Relaxed crystal structures

Rb3NbS4 (I-43m), relaxed in r2SCAN+rVV10:
{"group": "I-43m", "cell": {"a": 7.968}, "sites": [["Rb", "6b", 0, 0.5, 0.5], ["Nb", "2a", 0, 0, 0], ["S", "8c", 0.166, 0.166, 0.166]]}

Na3TaS4 (P-43n), relaxed in r2SCAN+rVV10:
{"group": "P-43n", "cell": {"a": 7.431}, "sites": [["Na", "6d", 0.25, 0, 0.5], ["Ta", "2a", 0, 0, 0], ["S", "8e", 0.1771, 0.1771, 0.1771]]}
